Relaxed crystal structures

InTa2N2 (I4/mmm), relaxed in r2SCAN:
{"group": "I4/mmm", "cell": {"a": 2.968, "c": 15.488}, "sites": [["In", "2a", 0, 0, 0], ["Ta", "4e", 0, 0, 0.3367], ["N", "4e", 0, 0, 0.1964]]}

InTa2N2 (P3m1), relaxed in r2SCAN:
{"group": "P3m1", "cell": {"a": 3.019, "c": 8.58}, "sites": [["Ta", "1a", 0, 0, 0], ["N", "1b", "1/3", "2/3", 0.1621], ["Ta", "1a", 0, 0, 0.3328], ["N", "1b", "1/3", "2/3", 0.4697], ["In", "1b", "1/3", "2/3", 0.7205]]}

InTa2N2 (P-3m1), relaxed in r2SCAN:
{"group": "P-3m1", "cell": {"a": 3.035, "c": 16.871}, "sites": [["N", "1a", 0, 0, 0], ["Ta", "2d", "1/3", "2/3", 0.0809], ["N", "2c", 0, 0, 0.1509], ["In", "2c", 0, 0, 0.2785], ["Ta", "2d", "1/3", "2/3", 0.4193], ["N", "1b", 0, 0, 0.5]]}

InTa2N2 (Cmc21), relaxed in r2SCAN:
{"group": "Cmc2_1", "cell": {"a": 2.925, "b": 149.154, "c": 5.202}, "sites": [["Ta", "4a", 0.5, 0.005, -0.0082], ["Ta", "4a", 0, 0.0151, 0.4917], ["Ta", "4a", 0.5, 0.0251, -0.0083], ["Ta", "4a", 0.5, 0.0352, 0.4917], ["Ta", "4a", 0, 0.0452, -0.0083], ["Ta", "4a", 0.5, 0.0553, 0.4917], ["Ta", "4a", 0.5, 0.0653, -0.0083], ["Ta", "4a", 0, 0.0754, 0.4916], ["Ta", "4a", 0.5, 0.0854, -0.0084], ["Ta", "4a", 0.5, 0.0955, 0.4916], ["Ta", "4a", 0, 0.1055, -0.0084], ["Ta", "4a", 0.5, 0.1156, 0.4911], ["Ta", "4a", 0.5, 0.1256, -0.0089], ["Ta", "4a", 0, 0.1357, 0.4899], ["Ta", "4a", 0.5, 0.1457, -0.0081], ["Ta", "4a", 0.5, 0.1553, 0.5], ["N", "4a", 0, 0.0032, 0.2955], ["N", "4a", 0, 0.0151, 0.884], ["N", "4a", 0, 0.0269, 0.2954], ["N", "4a", 0, 0.0334, 0.7954], ["N", "4a", 0, 0.0452, 0.384], ["N", "4a", 0, 0.0571, 0.7954], ["N", "4a", 0, 0.0635, 0.2953], ["N", "4a", 0, 0.0754, 0.8839], ["N", "4a", 0, 0.0872, 0.2952], ["N", "4a", 0, 0.0937, 0.7953], ["N", "4a", 0, 0.1055, 0.3837], ["N", "4a", 0, 0.1173, 0.795], ["N", "4a", 0, 0.1238, 0.2951], ["N", "4a", 0, 0.1356, 0.8826], ["N", "4a", 0, 0.1475, 0.2945], ["N", "4a", 0, 0.1541, 0.7979], ["In", "4a", 0, 0.1667, 0.1204], ["In", "4a", 0.5, 0.1767, 0.6502], ["In", "4a", 0, 0.1884, 0.1432], ["In", "4a", 0.5, 0.1991, 0.6482], ["In", "4a", 0, 0.2106, 0.1429], ["In", "4a", 0.5, 0.2218, 0.6486], ["In", "4a", 0, 0.2331, 0.1479], ["In", "4a", 0.5, 0.2444, 0.6459]]}

InTa2N2 (P-3), relaxed in r2SCAN:
{"group": "P-3", "cell": {"a": 5.167, "c": 46.081}, "sites": [["Ta", "2d", "1/3", "2/3", 0], ["N", "6g", 0.3371, 0, 0.0274], ["Ta", "6g", 0.6711, 0, 0.056], ["N", "6g", 0.3378, 0, 0.0873], ["Ta", "6g", 0.6713, 0, 0.1185], ["N", "6g", 0.3386, 0, 0.1472], ["Ta", "2d", "1/3", "2/3", 0.1748], ["Ta", "2d", "2/3", "1/3", 0.1749], ["N", "6g", 0.6647, 0, 0.2018], ["Ta", "6g", 0.328, 0, 0.2306], ["N", "6g", 0.6626, 0.0002, 0.2605], ["Ta", "2c", 0, 0, 0.2907], ["Ta", "2d", "1/3", "2/3", 0.2915], ["Ta", "2d", "2/3", "1/3", 0.2914], ["In", "6g", 0.3333, -0.0002, 0.3452], ["In", "2d", "1/3", "2/3", 0.41], ["In", "2c", 0, 0, 0.4026], ["In", "2d", "2/3", "1/3", 0.4486], ["In", "2d", "1/3", "2/3", 0.478], ["In", "1b", 0, 0, 0.5]]}

InTa2N2 (Amm2), relaxed in r2SCAN:
{"group": "Amm2", "cell": {"a": 2.932, "b": 139.998, "c": 5.197}, "sites": [["Ta", "4e", 0.5, 0.2447, -0.0004], ["Ta", "4d", 0, 0.2339, 0.4997], ["Ta", "4e", 0.5, 0.2232, -0.0004], ["Ta", "4e", 0.5, 0.2125, 0.4996], ["Ta", "4d", 0, 0.2018, -0.0001], ["Ta", "4e", 0.5, 0.1911, 0.4997], ["Ta", "4e", 0.5, 0.1804, -0.0003], ["Ta", "4d", 0, 0.1697, 0.4998], ["Ta", "4e", 0.5, 0.159, -0.0007], ["Ta", "4e", 0.5, 0.1483, 0.4993], ["Ta", "4d", 0, 0.1377, 0], ["Ta", "4e", 0.5, 0.1268, 0.4993], ["Ta", "4e", 0.5, 0.1164, -0.0012], ["Ta", "4d", 0, 0.1051, 0.499], ["Ta", "4e", 0.5, 0.0954, 0.013], ["N", "4d", 0, 0.2465, 0.3033], ["N", "4d", 0, 0.2339, 0.892], ["N", "4d", 0, 0.2213, 0.3032], ["N", "4d", 0, 0.2144, 0.8033], ["N", "4d", 0, 0.2018, 0.3921], ["N", "4d", 0, 0.1893, 0.8034], ["N", "4d", 0, 0.1823, 0.3034], ["N", "4d", 0, 0.1698, 0.892], ["N", "4d", 0, 0.1571, 0.3029], ["N", "4d", 0, 0.1503, 0.8028], ["N", "4d", 0, 0.1376, 0.3921], ["N", "4d", 0, 0.1252, 0.803], ["N", "4d", 0, 0.118, 0.3063], ["N", "4d", 0, 0.1059, 0.8912], ["N", "4d", 0, 0.0931, 0.2798], ["In", "4d", 0, 0.0828, 0.6383], ["In", "4e", 0.5, 0.0712, 0.1734], ["In", "4d", 0, 0.0591, 0.6753], ["In", "4e", 0.5, 0.0475, 0.1781], ["In", "4d", 0, 0.0355, 0.6711], ["In", "4e", 0.5, 0.0238, 0.1737], ["In", "4d", 0, 0.0119, 0.6752], ["In", "2b", 0.5, 0, 0.1774]]}

InTa2N2 (Amm2), relaxed in r2SCAN:
{"group": "Amm2", "cell": {"a": 2.952, "b": 8.864, "c": 5.218}, "sites": [["Ta", "4e", 0.5, 0.1629, 0.5], ["N", "4d", 0, 0.2102, 0.7848], ["In", "2a", 0, 0, 0.048]]}

InTa2N2 (P21/c), relaxed in r2SCAN:
{"group": "P2_1/c", "cell": {"a": 64.319, "b": 2.946, "c": 5.781, "beta": 91.29}, "sites": [["In", "4e", 0.0238, 0.0048, 0.0058], ["In", "4e", 0.0694, 0.4847, 0.017], ["In", "4e", 0.1179, 0.033, 0.5294], ["In", "4e", 0.1641, 0.231, 0.5412], ["Ta", "4e", 0.2001, 0.75, 0.8002], ["Ta", "4e", 0.2397, 0.25, 0.3101], ["Ta", "4e", 0.2793, 0.75, 0.3199], ["Ta", "4e", 0.3188, 0.25, 0.3298], ["Ta", "4e", 0.3584, 0.75, 0.3397], ["Ta", "4e", 0.398, 0.25, 0.3495], ["Ta", "4e", 0.4375, 0.75, 0.3594], ["Ta", "4e", 0.4781, 0.25, 0.3695], ["N", "4e", 0.2136, 0.2488, 0.0536], ["N", "4e", 0.2529, 0.7498, 0.0634], ["N", "4e", 0.2924, 0.25, 0.0732], ["N", "4e", 0.3319, 0.75, 0.0831], ["N", "4e", 0.3714, 0.25, 0.0929], ["N", "4e", 0.411, 0.75, 0.1028], ["N", "4e", 0.4505, 0.25, 0.1127], ["N", "4e", 0.4871, 0.75, 0.1218]]}
